Relaxed crystal structures

SrThBr6 (Pmma), relaxed in r2SCAN+rVV10:
{"group": "Pmma", "cell": {"a": 9.215, "b": 4.387, "c": 11.785}, "sites": [["Sr", "2e", 0.25, 0, 0.2379], ["Th", "2f", 0.25, 0.5, 0.7657], ["Br", "2e", 0.25, 0, 0.592], ["Br", "2f", 0.25, 0.5, 0.0487], ["Br", "4i", 0.0672, 0, 0.8638], ["Br", "4j", 0.0491, 0.5, 0.3483]]}
